Relaxed structures: P31c Si3N4(10-10) on Fm-3m CaF2(110)

1 cell of Si3N4(10-10) on 2 of CaF2(110), with [0001] along [001]; the film is strained by −0.9% and −3.3% in the plane and +1.4% along its normal. The learned potential PET-MAD placed the film on the substrate, for up to three pairs of terminations. DFT then relaxed up to 6 Å on each side of the interface, with the rest of the substrate held and the rest of the film rigid, and the same atoms of each slab alone.

The strained slab of P31c Si3N4(10-10) alone (48 N and 36 Si atoms), relaxed in r2SCAN+rVV10:
84
Lattice="0 5.4269 0 -7.6747 0 0 0 0 33.6" pbc="T T F"
Si -3.995 2.858 7.195
N -3.673 4.478 7.349
N -0.888 4.947 7.511
N -3.054 1.641 7.705
N -5.585 2.998 7.744
Si -2.367 0.021 7.861
N -6.145 0.353 8.078
Si -5.113 4.562 8.364
Si -0.044 0.025 8.845
Si -6.029 1.815 8.895
Si -3.146 1.776 9.514
N -7.577 1.667 9.574
N -2.387 0.288 9.671
N -4.715 4.479 10.048
N -4.753 1.813 10.068
N -2.289 3.08 10.087
N -7.447 4.329 10.187
Si -0.641 2.863 10.53
Si -3.096 4.491 10.605
Si -6.031 4.507 11.139
Si -5.027 1.804 11.751
N -5.946 0.429 12.185
N -0.848 2.591 12.248
N -5.921 3.166 12.197
N -2.986 4.434 12.325
N -3.562 1.687 12.65
Si -2.407 2.913 12.939
Si -7.198 2.912 13.307
Si -3.361 0.197 13.499
Si -6.245 0.2 13.866
N -7.401 4.402 14.156
N -6.856 1.699 14.47
N -4.694 5.278 14.531
N -2.083 3.15 14.627
N -2.097 0.443 14.654
Si -1.165 4.522 15.093
Si -2.184 1.815 15.677
Si -4.498 0.179 16.215
Si -6.941 1.817 16.193
N -3.691 1.68 16.49
N -6.109 0.433 16.767
N -0.877 1.816 16.804
N -6.11 3.146 16.837
N -0.878 4.53 16.8
N -3.69 4.394 17.115
Si -4.497 2.894 17.388
Si -6.941 4.531 17.41
Si -2.184 4.53 17.928
Si -1.164 1.81 18.511
N -2.083 0.439 18.976
N -2.096 3.158 18.951
N -4.694 2.566 19.072
N -6.858 4.411 19.133
N -7.399 1.687 19.448
Si -6.244 2.913 19.737
Si -3.361 2.912 20.105
Si -7.198 0.197 20.296
Si -2.407 0.2 20.664
N -3.563 4.402 20.953
N -3.019 1.699 21.268
N -0.857 5.278 21.328
N -5.925 0.447 21.4
N -5.948 3.142 21.416
Si -5.027 4.515 21.85
Si -6.036 1.788 22.453
Si -3.107 1.768 22.987
Si -0.648 0.139 23.053
N -7.463 1.615 23.383
N -2.295 0.358 23.503
N -4.724 1.757 23.545
N -4.758 4.521 23.532
N -2.395 2.993 23.905
N -7.584 4.376 24.016
Si -3.149 4.473 24.07
Si -0.051 2.727 24.739
Si -6.037 4.516 24.698
Si -5.127 1.832 25.225
N -6.154 3.052 25.506
Si -2.38 2.715 25.724
N -5.606 0.272 25.858
N -3.073 4.341 25.872
N -0.904 2.208 26.057
N -3.692 1.757 26.24
Si -4.017 0.13 26.411

The interface (20 Ca, 40 F, 48 N and 36 Si atoms), relaxed in r2SCAN+rVV10:
144
Lattice="0 5.4269 0 -7.6747 0 0 0 0 53.76" pbc="T T F"
F -7.672 1.426 7.155
F -3.835 1.426 7.155
F -7.671 4 7.163
F -3.834 4 7.163
Ca -5.753 2.713 7.343
Ca -1.916 2.713 7.343
Ca -7.673 0 9.014
Ca -3.836 0 9.014
F -5.754 1.349 9.117
F -1.917 1.349 9.117
F -5.754 4.078 9.119
F -1.916 4.078 9.119
F -7.673 1.355 11.001
F -3.836 1.355 11.001
Ca -5.755 2.713 11.036
Ca -1.918 2.713 11.036
F -7.674 4.071 11.002
F -3.836 4.071 11.002
Ca -3.837 0 12.93
Ca 0 0 12.93
F -5.756 1.357 12.93
F -1.919 1.357 12.93
F -5.756 4.07 12.93
F -1.919 4.07 12.93
F -3.837 1.357 14.849
F 0 1.357 14.849
Ca -5.756 2.713 14.849
Ca -1.919 2.713 14.849
F -3.837 4.07 14.849
F 0 4.07 14.849
Ca -3.837 0 16.768
Ca 0 0 16.768
F -5.756 1.357 16.768
F -1.919 1.357 16.768
F -5.756 4.07 16.768
F -1.919 4.07 16.768
F -3.837 1.357 18.687
F 0 1.357 18.687
Ca -5.756 2.713 18.687
Ca -1.919 2.713 18.687
F -3.837 4.07 18.687
F 0 4.07 18.687
Ca -7.669 0.01 20.632
Ca -3.839 0.012 20.629
F -1.926 1.313 20.635
F -5.745 1.406 20.575
F -1.933 4.037 20.565
F -5.742 4.103 20.573
Ca -5.791 2.892 22.43
F -7.546 1.482 22.499
Ca -1.878 2.579 22.514
F -3.978 1.53 22.553
F -0.221 4.07 22.554
F -3.557 4.063 22.652
F -5.757 5.104 23.143
F -1.915 0.826 23.97
Ca -3.968 0.066 24.299
Ca -7.537 0.034 24.385
F -6.416 1.859 25.34
N -0.76 3.609 25.8
N -5.662 4.234 25.965
Si -6.902 3.122 26.374
F -0.611 0.652 26.547
N -3.102 5.415 26.509
Si -1.512 4.738 26.779
Si -4.484 4.421 27.14
Si -3.474 1.34 27.791
N -4.287 2.876 27.988
N -6.994 2.565 28.077
N -4.663 0.228 28.333
N -1.482 4.244 28.421
N -2.03 1.46 28.722
Si -0.86 2.721 28.898
Si -5.641 2.678 29.189
Si -1.829 5.409 29.607
Si -4.788 5.404 29.985
N -5.856 4.108 30.198
N -5.388 1.512 30.486
N -0.527 2.895 30.601
N -3.197 5.087 30.582
N -0.561 0.199 30.73
Si -7.297 4.26 31.114
Si -0.65 1.604 31.703
Si -5.414 1.635 32.222
Si -2.971 5.424 32.244
N -2.165 1.498 32.519
N -4.583 0.251 32.796
N -7.026 1.634 32.833
N -7.026 4.348 32.829
N -4.584 2.964 32.866
N -2.164 4.212 33.144
Si -2.971 2.712 33.417
Si -5.415 4.349 33.439
Si -0.658 4.348 33.957
Si -7.312 1.628 34.54
N -0.557 0.257 35.005
N -0.57 2.976 34.98
N -3.168 2.383 35.101
N -5.332 4.229 35.162
N -5.873 1.505 35.477
Si -4.718 2.731 35.766
Si -1.835 2.729 36.134
Si -5.672 0.015 36.325
Si -0.881 0.018 36.693
N -2.037 4.22 36.982
N -1.493 1.517 37.297
N -7.006 5.096 37.357
N -4.408 0.261 37.48
N -4.394 2.968 37.454
Si -3.476 4.34 37.919
Si -4.496 1.633 38.504
Si -1.577 1.635 39.019
Si -6.809 5.424 39.042
N -6.002 1.498 39.317
N -0.746 0.251 39.593
N -3.188 1.634 39.63
N -3.189 4.348 39.627
N -0.746 2.964 39.664
N -6.001 4.212 39.941
Si -6.809 2.712 40.215
Si -1.578 4.349 40.237
Si -4.495 4.348 40.754
Si -3.454 1.577 41.344
N -4.393 2.945 41.733
N -4.391 0.223 41.827
N -7.035 2.389 41.879
N -1.538 4.241 41.972
N -2.019 1.418 42.269
Si -0.947 2.712 42.497
Si -5.669 2.73 42.846
Si -1.764 5.411 43.268
Si -4.717 0.01 43.516
N -5.858 4.178 43.763
N -5.332 1.544 44.008
N -0.821 2.963 44.147
N -3.178 5.254 44.313
N -0.416 0.199 44.466
Si -7.311 4.07 44.705
Si -0.678 1.743 45.377
Si -5.593 1.806 45.673
Si -3.196 0.638 45.876
N -6.938 2.763 45.983
N -1.933 1.494 46.407
N -4.714 0.779 46.557

The strained slab of P31c Si3N4(10-10) alone (48 N and 36 Si atoms), relaxed in r2SCAN+rVV10:
84
Lattice="0 5.4269 0 -7.6747 0 0 0 0 34.56" pbc="T T F"
N -0.851 3.504 6.946
N -5.746 4.197 7.083
N -3.094 0.043 7.529
Si -7.017 3.367 7.631
Si -1.746 4.517 7.828
Si -4.505 4.454 8.13
Si -3.463 1.349 8.79
N -4.245 2.904 9.031
N -7.004 2.544 9.183
N -4.657 0.251 9.357
N -1.493 4.242 9.494
N -2.003 1.455 9.728
Si -0.868 2.715 9.992
Si -5.593 2.691 10.236
Si -1.826 0.007 10.655
Si -4.778 5.423 11.009
N -5.848 4.126 11.234
N -5.369 1.526 11.534
N -3.191 5.113 11.626
N -0.539 2.918 11.679
N -0.549 0.218 11.77
Si -7.285 4.277 12.163
Si -0.641 1.613 12.761
Si -2.962 0.006 13.294
Si -5.405 1.644 13.271
N -2.155 1.506 13.568
N -4.574 0.26 13.845
N -7.016 1.643 13.882
N -4.575 2.973 13.915
N -7.017 4.357 13.878
N -2.155 4.22 14.193
Si -2.962 2.721 14.466
Si -5.406 4.358 14.488
Si -0.649 4.356 15.006
Si -7.303 1.637 15.589
N -0.561 2.985 16.029
N -0.548 0.266 16.054
N -3.159 2.392 16.151
N -5.323 4.237 16.211
N -5.864 1.514 16.526
Si -4.709 2.74 16.815
Si -1.825 2.738 17.183
Si -5.663 0.024 17.375
Si -0.872 0.027 17.742
N -2.028 4.229 18.031
N -1.484 1.526 18.346
N -6.997 5.104 18.406
N -4.399 0.27 18.53
N -4.385 2.977 18.503
Si -3.467 4.348 18.968
Si -4.487 1.641 19.553
Si -6.8 0.006 20.091
Si -1.568 1.644 20.069
N -5.993 1.506 20.366
N -0.737 0.26 20.642
N -3.179 1.643 20.68
N -0.737 2.973 20.713
N -3.18 4.357 20.676
N -5.992 4.22 20.991
Si -6.8 2.721 21.264
Si -1.569 4.358 21.286
Si -4.486 4.356 21.803
Si -3.445 1.586 22.393
N -4.384 2.954 22.783
N -4.382 0.232 22.877
N -7.026 2.398 22.928
N -1.529 4.25 23.021
N -2.01 1.427 23.318
Si -0.938 2.72 23.546
Si -5.66 2.739 23.895
Si -1.755 5.42 24.317
Si -4.708 0.019 24.565
N -5.849 4.187 24.812
N -5.323 1.552 25.058
N -0.812 2.971 25.196
N -3.169 5.263 25.362
N -0.406 0.208 25.515
Si -7.302 4.079 25.754
Si -0.669 1.752 26.426
Si -5.583 1.815 26.722
Si -3.187 0.646 26.926
N -6.929 2.772 27.032
N -1.924 1.503 27.457
N -4.705 0.787 27.606
